Relaxed structures from a DFT study of C on Se's site in free-standing monolayer MoSSe (Janus 2H)

They can include metastable forms and reference structures, such as a clean host or a free molecule. Learned potentials proposed many of the starting structures, and made any amorphous part.

A slab (CMo36S36Se35), relaxed in HSE06:
108
Lattice="19.289 0 0 -9.6445 16.7047 0 0 0 19" pbc="T T F"
Se 6.408 1.855 7.829
Se 9.645 1.855 7.811
Se 12.881 1.855 7.828
Se 4.799 4.626 7.845
Se 8.029 4.637 7.808
Se 11.26 4.637 7.808
Se 14.49 4.626 7.845
Se -3.203 7.406 7.828
Se 3.203 7.406 7.829
Se 6.423 7.419 7.808
Se 9.645 7.424 7.801
Se 12.866 7.419 7.808
Se -4.821 10.209 7.811
Se -1.606 10.199 7.818
Se 1.606 10.199 7.818
Se 4.822 10.209 7.811
Se 8.039 10.217 7.808
Se 11.251 10.217 7.808
Se -6.439 13.012 7.829
Se -3.222 12.998 7.818
Se 0 12.992 7.814
Se 3.222 12.998 7.818
Se 6.44 13.012 7.828
Se 9.645 13.02 7.845
Se -1.616 15.78 7.818
Se 1.616 15.78 7.818
Se 3.144 1.856 7.903
Se 16.145 1.856 7.902
Se -1.572 4.579 7.903
Se 1.572 4.579 7.903
Se 0 7.393 7.853
Se -8.072 15.838 7.903
Se -4.849 15.792 7.854
Se 4.849 15.792 7.853
Se 8.073 15.838 7.903
C 0 1.856 8.955
Mo 6.432 0.001 9.513
Mo 9.645 -0.001 9.495
Mo 12.857 0.001 9.513
Mo 4.823 2.774 9.539
Mo 8.036 2.784 9.494
Mo 11.253 2.784 9.494
Mo 14.466 2.774 9.538
Mo -3.206 5.574 9.538
Mo 3.207 5.574 9.538
Mo 6.43 5.568 9.498
Mo 9.645 5.567 9.484
Mo 12.859 5.568 9.498
Mo -4.822 8.351 9.494
Mo -1.609 8.354 9.513
Mo 1.609 8.354 9.513
Mo 4.822 8.351 9.494
Mo 8.036 8.353 9.484
Mo 11.253 8.353 9.484
Mo -6.43 11.137 9.494
Mo -3.214 11.137 9.495
Mo 0 11.136 9.497
Mo 3.214 11.137 9.495
Mo 6.43 11.137 9.494
Mo 9.645 11.136 9.498
Mo -8.028 13.925 9.538
Mo -4.822 13.918 9.513
Mo -1.607 13.921 9.497
Mo 1.608 13.921 9.497
Mo 4.822 13.918 9.513
Mo 8.028 13.925 9.538
Mo 3.214 0.001 9.575
Mo 16.075 0.001 9.574
Mo 0 5.567 9.575
Mo 1.628 2.796 9.661
Mo 17.661 2.796 9.66
Mo 9.645 16.681 9.66
S 6.453 1.856 11.03
S 9.645 1.857 11.007
S 12.837 1.856 11.029
S 4.838 4.649 11.033
S 8.043 4.643 11.006
S 11.246 4.643 11.006
S 14.452 4.649 11.033
S -3.226 7.444 11.029
S 3.226 7.444 11.03
S 6.435 7.428 11.007
S 9.645 7.424 10.998
S 12.854 7.428 11.006
S 0 7.455 11.048
S -4.823 10.208 11.008
S -1.609 10.218 11.017
S 1.609 10.218 11.017
S 4.824 10.208 11.008
S 8.037 10.202 11.006
S 11.253 10.202 11.006
S -6.418 12.973 11.03
S -3.207 12.986 11.017
S 0 12.992 11.011
S 3.208 12.986 11.017
S 6.418 12.973 11.029
S 9.645 12.975 11.033
S -4.796 15.761 11.048
S -1.598 15.773 11.017
S 1.599 15.773 11.017
S 4.796 15.761 11.048
S 3.274 1.851 11.113
S 16.015 1.851 11.112
S -1.633 4.694 11.112
S 1.633 4.694 11.112
S -8.003 15.728 11.113
S 8.003 15.728 11.112
S 0 1.856 11.199

A slab (CMo36S36Se35), relaxed in HSE06:
108
Lattice="19.289 0 0 -9.6445 16.7047 0 0 0 19" pbc="T T F"
Se 6.409 1.855 7.833
Se 9.645 1.855 7.816
Se 12.881 1.854 7.834
Se 4.8 4.627 7.85
Se 8.03 4.637 7.813
Se 11.26 4.637 7.813
Se 14.49 4.627 7.85
Se -3.203 7.407 7.833
Se 3.203 7.406 7.834
Se 6.424 7.419 7.813
Se 9.645 7.424 7.807
Se 12.866 7.419 7.813
Se -4.821 10.209 7.816
Se -1.606 10.2 7.823
Se 1.606 10.199 7.823
Se 4.822 10.209 7.816
Se 8.039 10.217 7.813
Se 11.251 10.216 7.813
Se -6.439 13.011 7.833
Se -3.222 12.998 7.823
Se 0 12.992 7.82
Se 3.222 12.998 7.823
Se 6.439 13.012 7.834
Se 9.645 13.019 7.85
Se -1.616 15.78 7.823
Se 1.616 15.78 7.823
Se 3.145 1.857 7.906
Se 16.144 1.856 7.907
Se -1.573 4.58 7.907
Se 1.573 4.58 7.907
Se 0.001 7.393 7.859
Se -8.072 15.836 7.906
Se -4.849 15.792 7.859
Se 4.85 15.792 7.859
Se 8.072 15.837 7.907
C 0 1.856 8.974
Mo 6.432 0.001 9.518
Mo 9.645 -0.001 9.5
Mo 12.857 0.001 9.519
Mo 4.824 2.774 9.543
Mo 8.037 2.784 9.499
Mo 11.253 2.784 9.5
Mo 14.465 2.774 9.543
Mo -3.207 5.575 9.543
Mo 3.207 5.575 9.543
Mo 6.431 5.569 9.503
Mo 9.645 5.567 9.49
Mo 12.859 5.568 9.503
Mo -4.822 8.352 9.5
Mo -1.609 8.354 9.519
Mo 1.61 8.354 9.519
Mo 4.822 8.352 9.5
Mo 8.037 8.353 9.49
Mo 11.253 8.353 9.49
Mo -6.43 11.137 9.5
Mo -3.214 11.137 9.5
Mo 0 11.136 9.503
Mo 3.215 11.137 9.5
Mo 6.43 11.137 9.5
Mo 9.645 11.136 9.503
Mo -8.027 13.924 9.543
Mo -4.822 13.918 9.518
Mo -1.607 13.921 9.502
Mo 1.608 13.921 9.503
Mo 4.822 13.918 9.519
Mo 8.028 13.924 9.543
Mo 3.212 0.001 9.579
Mo 16.077 0.001 9.58
Mo 0.001 5.565 9.58
Mo 1.633 2.799 9.665
Mo 17.656 2.799 9.665
Mo 9.645 16.675 9.665
S 6.453 1.856 11.035
S 9.645 1.858 11.013
S 12.836 1.856 11.035
S 4.838 4.649 11.037
S 8.043 4.643 11.012
S 11.246 4.643 11.012
S 14.451 4.649 11.037
S -3.226 7.445 11.035
S 3.227 7.444 11.035
S 6.436 7.428 11.012
S 9.645 7.424 11.003
S 12.854 7.428 11.012
S -4.823 10.208 11.013
S -1.609 10.218 11.022
S 1.61 10.217 11.022
S 4.824 10.208 11.013
S 8.037 10.202 11.012
S 11.253 10.202 11.012
S -6.418 12.973 11.035
S -3.208 12.987 11.022
S 0 12.993 11.017
S 3.208 12.986 11.022
S 6.418 12.973 11.035
S 9.645 12.974 11.037
S -1.599 15.774 11.022
S 1.599 15.774 11.022
S 3.275 1.852 11.117
S 16.014 1.853 11.118
S -1.634 4.694 11.118
S 1.635 4.694 11.118
S 0.001 7.454 11.053
S -8.003 15.726 11.117
S 8.004 15.726 11.118
S -4.797 15.762 11.053
S 4.797 15.762 11.053
S 0 1.856 11.193

A slab (CMo36S36Se35, charge -1, net moment 1 μB), relaxed in HSE06:
108
Lattice="19.289 0 0 -9.6445 16.7047 0 0 0 19" pbc="T T F"
Se 3.128 1.857 7.845
Se 6.399 1.856 7.786
Se 9.645 1.856 7.771
Se 12.89 1.856 7.786
Se 16.161 1.857 7.845
Se -1.565 4.564 7.845
Se 1.565 4.564 7.845
Se 4.794 4.624 7.796
Se 8.028 4.636 7.77
Se 11.262 4.636 7.77
Se 14.495 4.624 7.796
Se -3.199 7.397 7.786
Se 0 7.394 7.798
Se 3.2 7.397 7.786
Se 6.422 7.418 7.77
Se 9.645 7.424 7.765
Se 12.868 7.418 7.77
Se -4.822 10.208 7.771
Se -1.606 10.199 7.774
Se 1.607 10.199 7.774
Se 4.823 10.208 7.77
Se 8.039 10.218 7.769
Se 11.251 10.218 7.769
Se -6.445 13.019 7.785
Se -3.222 12.997 7.773
Se 0 12.992 7.769
Se 3.223 12.997 7.773
Se 6.445 13.019 7.785
Se 9.645 13.025 7.795
Se -4.848 15.792 7.798
Se -1.616 15.781 7.773
Se 1.616 15.78 7.774
Se 4.848 15.792 7.798
Se -8.082 15.852 7.844
Se 8.082 15.852 7.844
C 0 1.856 8.6
Mo 9.645 5.566 9.446
Mo 8.035 8.353 9.446
Mo 11.254 8.353 9.446
Mo 3.216 -0.001 9.513
Mo 9.645 -0.001 9.451
Mo 16.073 -0.001 9.513
Mo 4.808 2.78 9.488
Mo 8.032 2.781 9.453
Mo 11.257 2.781 9.453
Mo 14.481 2.78 9.488
Mo -3.204 5.558 9.488
Mo 0 5.57 9.514
Mo 3.205 5.558 9.488
Mo 6.424 5.565 9.457
Mo 12.865 5.565 9.457
Mo -4.818 8.349 9.453
Mo 4.818 8.349 9.453
Mo -1.605 8.351 9.466
Mo 1.605 8.351 9.466
Mo -6.43 11.142 9.452
Mo -3.214 11.137 9.451
Mo 0 11.136 9.451
Mo 3.214 11.137 9.451
Mo 6.43 11.142 9.452
Mo 9.645 11.143 9.456
Mo -8.041 13.935 9.487
Mo -4.822 13.923 9.465
Mo -1.607 13.92 9.451
Mo 1.607 13.92 9.451
Mo 4.822 13.923 9.465
Mo 8.041 13.935 9.487
Mo -3.217 16.703 9.465
Mo 3.217 16.703 9.465
Mo 0 0.083 9.585
Mo -1.536 2.743 9.586
Mo 1.535 2.743 9.585
S 3.234 1.846 11.039
S 16.055 1.845 11.039
S 6.436 1.854 10.981
S 9.645 1.855 10.965
S 12.853 1.854 10.981
S 4.826 4.642 10.989
S 8.039 4.639 10.965
S 11.25 4.639 10.965
S 14.464 4.642 10.989
S -1.608 4.661 11.039
S 1.608 4.661 11.039
S -3.216 7.431 10.981
S 0 7.447 10.999
S 3.217 7.431 10.981
S 6.43 7.426 10.965
S 9.645 7.424 10.959
S 12.859 7.426 10.965
S -4.822 10.209 10.964
S -1.608 10.215 10.97
S 1.608 10.215 10.97
S 4.822 10.209 10.964
S 8.036 10.208 10.964
S 11.253 10.208 10.964
S -6.425 12.988 10.98
S -3.209 12.989 10.97
S 0 12.992 10.966
S 3.21 12.989 10.97
S 6.425 12.988 10.98
S 9.645 12.989 10.988
S -8.019 15.766 11.038
S -4.803 15.765 10.998
S -1.601 15.773 10.97
S 1.602 15.773 10.97
S 4.803 15.765 10.998
S 8.019 15.765 11.038
S 0 1.856 11.235

A slab (CMo36S36Se35, charge +1, net moment 1 μB), relaxed in r2SCAN+rVV10:
108
Lattice="19.4219 0 0 -9.7109 16.8198 0 0 0 19" pbc="T T F"
Se 6.45 1.868 7.794
Se 9.709 1.868 7.774
Se 12.972 1.872 7.794
Se 4.828 4.657 7.808
Se 8.084 4.671 7.773
Se 11.339 4.669 7.775
Se 14.591 4.658 7.809
Se 0 7.448 7.813
Se -3.222 7.455 7.797
Se 3.225 7.456 7.795
Se 6.469 7.468 7.774
Se 9.709 7.474 7.767
Se 12.954 7.472 7.775
Se -4.857 10.278 7.776
Se -1.617 10.273 7.782
Se 1.62 10.27 7.782
Se 4.854 10.277 7.775
Se 8.094 10.288 7.775
Se 11.33 10.285 7.775
Se -6.485 13.104 7.795
Se -3.242 13.086 7.782
Se -0.002 13.081 7.777
Se 3.244 13.088 7.782
Se 6.489 13.101 7.794
Se 9.711 13.109 7.809
Se -4.879 15.899 7.811
Se -1.626 15.891 7.781
Se 1.628 15.888 7.782
Se 4.875 15.896 7.81
Se 3.16 1.868 7.864
Se 16.265 1.866 7.867
Se -1.578 4.615 7.866
Se 1.581 4.609 7.864
Se -8.123 15.948 7.863
Se 8.129 15.952 7.865
C -0.007 1.864 8.858
Mo 3.239 0.002 9.541
Mo 9.715 -0.001 9.467
Mo 12.948 0.006 9.484
Mo 4.848 2.793 9.51
Mo 8.091 2.806 9.468
Mo 11.326 2.8 9.468
Mo 14.579 2.791 9.511
Mo -3.229 5.603 9.513
Mo 0.005 5.609 9.544
Mo 3.225 5.606 9.512
Mo 6.47 5.604 9.473
Mo 9.713 5.604 9.46
Mo 12.951 5.61 9.474
Mo -4.851 8.407 9.47
Mo -1.617 8.416 9.487
Mo 1.617 8.41 9.486
Mo 4.858 8.407 9.469
Mo 8.092 8.412 9.46
Mo 11.325 8.407 9.461
Mo -6.474 11.218 9.469
Mo -3.241 11.211 9.469
Mo 0.005 11.212 9.47
Mo 3.238 11.217 9.468
Mo 6.47 11.212 9.469
Mo 9.716 11.213 9.474
Mo -8.092 14.024 9.512
Mo -4.85 14.015 9.485
Mo -1.618 14.021 9.469
Mo 1.614 14.014 9.47
Mo 4.861 14.012 9.484
Mo 8.089 14.032 9.511
Mo -3.239 16.818 9.485
Mo 6.464 16.813 9.539
Mo 0.01 0.006 9.625
Mo -1.607 2.81 9.628
Mo 1.611 2.8 9.626
S 6.493 1.868 11.007
S 9.708 1.869 10.99
S 12.931 1.872 11.007
S 4.865 4.677 11.015
S 8.096 4.675 10.989
S 11.326 4.672 10.988
S 14.553 4.677 11.017
S -3.243 7.491 11.009
S 0 7.506 11.03
S 3.246 7.493 11.008
S 6.48 7.476 10.99
S 9.708 7.473 10.983
S 12.943 7.481 10.99
S -4.858 10.277 10.991
S -1.62 10.291 10.998
S 1.623 10.287 10.998
S 4.855 10.276 10.99
S 8.091 10.275 10.989
S 11.332 10.272 10.99
S -6.464 13.069 11.008
S -3.227 13.076 10.997
S -0.002 13.081 10.993
S 3.231 13.079 10.996
S 6.468 13.065 11.008
S 9.709 13.067 11.017
S -4.831 15.87 11.029
S -1.61 15.886 10.997
S 1.613 15.882 10.995
S 4.827 15.868 11.026
S 3.281 1.863 11.085
S 16.145 1.859 11.081
S -1.632 4.723 11.087
S 1.638 4.714 11.086
S -8.055 15.849 11.085
S 8.064 15.854 11.081
S -0.001 1.868 11.233

A slab (CMo36S36Se35, charge +1, net moment 1 μB), relaxed in rev-vdW-DF2:
108
Lattice="19.416 0 0 -9.708 16.8147 0 0 0 19" pbc="T T F"
Se 9.707 7.472 7.745
Se 3.158 1.866 7.84
Se 6.448 1.868 7.771
Se 9.707 1.868 7.751
Se 12.969 1.87 7.77
Se 16.259 1.866 7.84
Se -1.578 4.613 7.839
Se 1.578 4.609 7.84
Se 4.827 4.655 7.785
Se 8.081 4.669 7.751
Se 11.336 4.668 7.752
Se 14.588 4.656 7.784
Se 0 7.448 7.787
Se -3.222 7.453 7.773
Se 3.223 7.453 7.772
Se 6.467 7.467 7.751
Se 12.95 7.469 7.752
Se -4.855 10.275 7.753
Se -1.617 10.27 7.758
Se 1.619 10.268 7.758
Se 4.854 10.274 7.752
Se 8.092 10.285 7.752
Se 11.325 10.283 7.752
Se -6.484 13.1 7.772
Se -3.241 13.082 7.758
Se -0.001 13.077 7.753
Se 3.242 13.084 7.757
Se 6.486 13.098 7.77
Se 9.708 13.106 7.784
Se -8.12 15.944 7.838
Se -4.875 15.892 7.785
Se -1.625 15.885 7.757
Se 1.626 15.884 7.757
Se 4.872 15.891 7.782
Se 8.125 15.948 7.838
C -0.007 1.859 8.795
Mo 6.472 -0.001 9.477
Mo 9.71 -0.001 9.46
Mo 12.944 0.003 9.475
Mo 4.843 2.791 9.503
Mo 8.09 2.803 9.461
Mo 11.325 2.801 9.461
Mo 14.575 2.791 9.502
Mo -3.226 5.601 9.504
Mo 0.001 5.609 9.533
Mo 3.223 5.602 9.504
Mo 6.468 5.603 9.466
Mo 9.709 5.603 9.454
Mo 12.948 5.606 9.467
Mo -4.852 8.405 9.463
Mo -1.616 8.412 9.478
Mo 1.616 8.41 9.478
Mo 4.855 8.405 9.462
Mo 8.091 8.409 9.454
Mo 11.323 8.406 9.455
Mo -6.472 11.213 9.462
Mo -3.238 11.209 9.462
Mo 0.002 11.209 9.462
Mo 3.238 11.212 9.461
Mo 6.47 11.211 9.461
Mo 9.71 11.212 9.468
Mo -8.089 14.024 9.503
Mo -4.85 14.011 9.477
Mo -1.616 14.014 9.462
Mo 1.615 14.011 9.462
Mo 4.856 14.01 9.476
Mo 8.088 14.028 9.502
Mo -6.465 16.812 9.531
Mo 6.462 16.809 9.528
Mo 0.006 0.023 9.611
Mo -1.592 2.799 9.612
Mo 1.593 2.793 9.613
S 6.49 1.868 11.011
S 9.707 1.868 10.995
S 12.928 1.87 11.01
S 4.862 4.674 11.019
S 8.093 4.674 10.994
S 11.324 4.671 10.994
S 14.552 4.674 11.021
S -3.241 7.488 11.012
S -0.001 7.503 11.033
S 3.243 7.49 11.011
S 6.478 7.475 10.995
S 9.706 7.471 10.989
S 12.939 7.478 10.995
S -4.857 10.274 10.996
S -1.62 10.288 11.002
S 1.623 10.285 11.002
S 4.854 10.274 10.995
S 8.088 10.273 10.995
S 11.329 10.27 10.995
S -6.463 13.067 11.012
S -3.226 13.073 11.002
S -0.001 13.077 10.997
S 3.229 13.075 11
S 6.466 13.065 11.011
S 9.706 13.066 11.021
S -4.828 15.864 11.032
S -1.61 15.88 11.001
S 1.613 15.878 11
S 4.826 15.863 11.03
S 3.273 1.86 11.081
S 16.145 1.857 11.079
S -1.629 4.717 11.085
S 1.632 4.711 11.084
S -8.054 15.851 11.083
S 8.059 15.855 11.079
S -0.001 1.866 11.255

A slab (CMo36S36Se35), relaxed in r2SCAN+rVV10:
108
Lattice="19.4219 0 0 -9.7109 16.8198 0 0 0 19" pbc="T T F"
Se 6.45 1.868 7.785
Se 9.711 1.869 7.767
Se 12.972 1.868 7.785
Se 4.828 4.656 7.8
Se 8.084 4.669 7.767
Se 11.338 4.669 7.767
Se 14.594 4.656 7.799
Se -3.224 7.455 7.785
Se 0 7.452 7.8
Se 3.225 7.455 7.785
Se 6.468 7.469 7.767
Se 9.711 7.475 7.761
Se 12.955 7.469 7.767
Se -4.856 10.278 7.767
Se -1.618 10.271 7.772
Se 1.618 10.271 7.772
Se 4.856 10.278 7.767
Se 8.095 10.287 7.767
Se 11.327 10.287 7.767
Se -6.485 13.103 7.785
Se -3.243 13.086 7.772
Se 0 13.082 7.768
Se 3.243 13.086 7.772
Se 6.485 13.103 7.785
Se 9.711 13.113 7.8
Se -4.875 15.897 7.801
Se -1.625 15.888 7.772
Se 1.625 15.888 7.772
Se 4.876 15.897 7.8
Se 3.162 1.865 7.856
Se 16.26 1.865 7.856
Se -1.577 4.609 7.856
Se 1.578 4.609 7.856
Se -8.126 15.952 7.856
Se 8.126 15.952 7.856
C 0 1.869 8.81
Mo 6.476 -0.002 9.475
Mo 9.711 0 9.458
Mo 12.946 -0.002 9.474
Mo 4.848 2.793 9.501
Mo 8.091 2.803 9.459
Mo 11.332 2.803 9.459
Mo 14.574 2.793 9.501
Mo -3.224 5.605 9.501
Mo 0 5.614 9.53
Mo 3.224 5.605 9.501
Mo 6.47 5.604 9.464
Mo 9.711 5.605 9.452
Mo 12.952 5.604 9.464
Mo -4.854 8.408 9.459
Mo -1.618 8.412 9.474
Mo 1.618 8.412 9.474
Mo 4.854 8.408 9.459
Mo 8.092 8.41 9.452
Mo 11.33 8.41 9.452
Mo -6.475 11.215 9.459
Mo -3.237 11.213 9.458
Mo 0 11.214 9.459
Mo 3.237 11.213 9.458
Mo 6.475 11.215 9.459
Mo 9.711 11.218 9.464
Mo -8.087 14.028 9.501
Mo -4.853 14.015 9.475
Mo -1.618 14.016 9.459
Mo 1.618 14.016 9.459
Mo 4.853 14.015 9.474
Mo 8.087 14.028 9.501
Mo -6.467 16.816 9.53
Mo 6.467 16.816 9.53
Mo 0 0.025 9.611
Mo -1.596 2.79 9.611
Mo 1.597 2.79 9.611
S 6.491 1.867 10.997
S 9.711 1.87 10.98
S 12.931 1.867 10.997
S 4.863 4.676 11.005
S 8.096 4.674 10.98
S 11.326 4.674 10.98
S 14.559 4.676 11.005
S -3.244 7.491 10.997
S 0 7.508 11.017
S 3.244 7.491 10.997
S 6.477 7.478 10.98
S 9.711 7.475 10.973
S 12.945 7.478 10.98
S -4.856 10.278 10.979
S -1.62 10.288 10.986
S 1.62 10.288 10.986
S 4.857 10.278 10.979
S 8.092 10.275 10.98
S 11.33 10.275 10.98
S -6.464 13.068 10.997
S -3.23 13.076 10.986
S 0 13.082 10.981
S 3.23 13.076 10.986
S 6.464 13.068 10.997
S 9.711 13.074 11.005
S -4.827 15.869 11.017
S -1.61 15.882 10.986
S 1.61 15.882 10.986
S 4.828 15.869 11.017
S 3.278 1.857 11.067
S 16.144 1.857 11.067
S -1.629 4.714 11.067
S 1.629 4.714 11.067
S -8.062 15.855 11.067
S 8.062 15.855 11.067
S 0 1.869 11.239

A slab (CMo36S36Se35), relaxed in rev-vdW-DF2:
108
Lattice="19.416 0 0 -9.708 16.8147 0 0 0 19" pbc="T T F"
Se 9.708 7.473 7.745
Se 3.161 1.864 7.839
Se 6.448 1.868 7.769
Se 9.708 1.869 7.751
Se 12.968 1.868 7.769
Se 16.255 1.864 7.838
Se -1.576 4.608 7.838
Se 1.576 4.608 7.839
Se 4.827 4.655 7.783
Se 8.081 4.668 7.751
Se 11.335 4.668 7.751
Se 14.589 4.655 7.782
Se -3.223 7.453 7.769
Se 0 7.451 7.783
Se 3.223 7.453 7.769
Se 6.465 7.467 7.751
Se 12.95 7.467 7.751
Se -4.855 10.275 7.751
Se -1.617 10.268 7.755
Se 1.618 10.268 7.755
Se 4.855 10.275 7.751
Se 8.092 10.285 7.751
Se 11.324 10.285 7.751
Se -6.484 13.099 7.769
Se -3.242 13.082 7.755
Se 0 13.078 7.751
Se 3.242 13.082 7.755
Se 6.483 13.099 7.769
Se 9.708 13.11 7.783
Se -8.123 15.948 7.839
Se -4.873 15.892 7.783
Se -1.625 15.884 7.755
Se 1.625 15.884 7.755
Se 4.873 15.892 7.783
Se 8.123 15.948 7.839
C 0 1.868 8.779
Mo 9.708 0 9.458
Mo 4.845 2.792 9.5
Mo 8.088 2.802 9.459
Mo 11.328 2.802 9.459
Mo 14.571 2.792 9.5
Mo -3.223 5.603 9.5
Mo 0 5.614 9.528
Mo 3.223 5.603 9.5
Mo 6.467 5.602 9.464
Mo 9.708 5.604 9.452
Mo 12.948 5.602 9.464
Mo -4.853 8.406 9.459
Mo -1.617 8.41 9.474
Mo 1.617 8.41 9.474
Mo 4.853 8.406 9.459
Mo 8.089 8.408 9.452
Mo 11.327 8.408 9.452
Mo -6.473 11.212 9.459
Mo -3.236 11.21 9.458
Mo 0 11.21 9.459
Mo 3.236 11.21 9.458
Mo 6.473 11.212 9.459
Mo 9.708 11.215 9.464
Mo -8.085 14.025 9.5
Mo -4.851 14.011 9.474
Mo -1.618 14.012 9.459
Mo 1.618 14.012 9.459
Mo 4.851 14.011 9.474
Mo 8.085 14.025 9.5
Mo -6.464 16.81 9.528
Mo -3.234 16.813 9.474
Mo 3.234 16.813 9.474
Mo 6.464 16.81 9.528
Mo 0 0.032 9.608
Mo -1.59 2.786 9.607
Mo 1.59 2.786 9.608
S 6.488 1.866 11.007
S 9.708 1.869 10.99
S 12.928 1.866 11.007
S 4.86 4.674 11.016
S 8.093 4.672 10.991
S 11.323 4.672 10.99
S 14.556 4.674 11.016
S -3.242 7.488 11.007
S 0 7.506 11.028
S 3.242 7.488 11.007
S 6.475 7.475 10.991
S 9.708 7.473 10.984
S 12.941 7.475 10.99
S -4.855 10.275 10.99
S -1.62 10.285 10.997
S 1.619 10.285 10.997
S 4.855 10.275 10.99
S 8.09 10.272 10.991
S 11.326 10.272 10.991
S -6.462 13.065 11.007
S -3.229 13.072 10.997
S 0 13.078 10.992
S 3.229 13.072 10.997
S 6.462 13.065 11.007
S 9.708 13.071 11.016
S -4.825 15.864 11.028
S -1.609 15.877 10.997
S 1.609 15.877 10.997
S 4.825 15.864 11.027
S 3.275 1.855 11.075
S 16.141 1.855 11.075
S -1.626 4.711 11.075
S 1.626 4.711 11.075
S -8.059 15.853 11.075
S 8.059 15.853 11.075
S 0 1.868 11.255

A slab (CMo36S36Se35, charge -1, net moment 1 μB), relaxed in rev-vdW-DF2:
108
Lattice="19.416 0 0 -9.708 16.8147 0 0 0 19" pbc="T T F"
Se 9.708 1.868 7.741
Se 8.08 4.666 7.741
Se 11.336 4.667 7.741
Se 6.464 7.466 7.741
Se 9.708 7.473 7.736
Se 12.952 7.467 7.741
Se -4.854 10.276 7.742
Se -1.617 10.267 7.744
Se 1.617 10.267 7.744
Se 4.854 10.276 7.741
Se 8.091 10.286 7.741
Se 11.324 10.286 7.741
Se -3.243 13.084 7.744
Se 0 13.079 7.739
Se 3.244 13.084 7.744
Se -1.627 15.884 7.744
Se 1.626 15.884 7.744
Se 3.15 1.87 7.817
Se 6.442 1.868 7.757
Se 12.975 1.867 7.756
Se 16.267 1.869 7.816
Se -1.575 4.596 7.816
Se 1.576 4.596 7.816
Se 4.825 4.654 7.768
Se 14.591 4.654 7.767
Se -3.22 7.447 7.756
Se 0 7.444 7.767
Se 3.22 7.447 7.756
Se -6.486 13.105 7.757
Se 6.487 13.105 7.756
Se 9.708 13.112 7.768
Se -4.88 15.896 7.769
Se 4.88 15.895 7.768
Se -8.134 15.955 7.818
Se 8.135 15.954 7.817
C -0.001 1.868 8.596
Mo 9.708 -0.002 9.446
Mo 8.085 2.799 9.448
Mo 11.331 2.799 9.448
Mo 9.708 5.602 9.442
Mo -4.848 8.405 9.448
Mo 4.849 8.405 9.448
Mo 8.088 8.408 9.442
Mo 11.328 8.408 9.442
Mo -6.472 11.216 9.448
Mo -3.235 11.211 9.446
Mo 0 11.211 9.446
Mo 3.235 11.211 9.446
Mo 6.471 11.215 9.448
Mo -1.617 14.012 9.446
Mo 1.617 14.012 9.446
Mo 3.239 -0.001 9.51
Mo 4.842 2.797 9.484
Mo 14.576 2.797 9.482
Mo -3.224 5.596 9.482
Mo 0 5.609 9.508
Mo 3.225 5.596 9.483
Mo 6.466 5.601 9.453
Mo 12.951 5.601 9.452
Mo -1.615 8.407 9.46
Mo 1.614 8.408 9.46
Mo 9.708 11.217 9.453
Mo -8.092 14.026 9.484
Mo -4.852 14.015 9.461
Mo 4.853 14.015 9.46
Mo 8.092 14.026 9.484
Mo -3.238 16.812 9.461
Mo 3.238 16.812 9.46
Mo 6.469 16.813 9.509
Mo 0.001 0.088 9.58
Mo -1.542 2.758 9.579
Mo 1.541 2.759 9.579
S 6.48 1.865 10.995
S 9.708 1.867 10.978
S 12.938 1.865 10.993
S 4.856 4.673 11.003
S 8.092 4.67 10.978
S 11.325 4.669 10.978
S 14.56 4.672 11.002
S -3.237 7.481 10.994
S 0 7.497 11.012
S 3.237 7.482 10.994
S 6.472 7.475 10.978
S 9.708 7.473 10.972
S 12.945 7.475 10.978
S -4.853 10.276 10.978
S -1.618 10.283 10.983
S 1.618 10.283 10.983
S 4.853 10.276 10.978
S 8.088 10.275 10.978
S 11.327 10.275 10.978
S -6.465 13.073 10.994
S -3.229 13.074 10.984
S 0 13.078 10.979
S 3.23 13.075 10.983
S 6.465 13.073 10.994
S 9.708 13.075 11.004
S -4.834 15.869 11.013
S -1.612 15.877 10.984
S 1.612 15.877 10.983
S 4.834 15.869 11.012
S 3.254 1.859 11.051
S 16.162 1.857 11.05
S -1.618 4.692 11.05
S 1.618 4.692 11.05
S -8.072 15.869 11.051
S 8.072 15.869 11.051
S 0.001 1.868 11.264
